Relaxed structures: Ni2Al3 with Zn on 2 of 8 Ni sites and Sb on 6 of 12 Al sites

The cell and atoms relaxed within their starting symmetry. The learned potential PET-MAD chose the sites of any additives.

The crystal (Al3Ni3Sb3Zn), relaxed in r2SCAN:
{"group": "Cm", "cell": {"a": 13.051, "b": 3.982, "c": 7.33, "beta": 112.41}, "sites": [["Al", "2a", 0.1803, 0, 0.5811], ["Al", "2a", 0.4832, 0.5, 0.9705], ["Al", "2a", 0.4939, 0, 0.4903], ["Ni", "2a", 0.001, 0, 0.305], ["Ni", "2a", 0.027, 0, 0.6873], ["Ni", "2a", 0.3917, 0, 0.7364], ["Sb", "2a", 0.1371, 0.5, 0.9033], ["Sb", "2a", 0.3192, 0.5, 0.4997], ["Sb", "2a", 0.36, 0, 0.0757], ["Zn", "2a", 0.1066, 0.5, 0.2506]]}
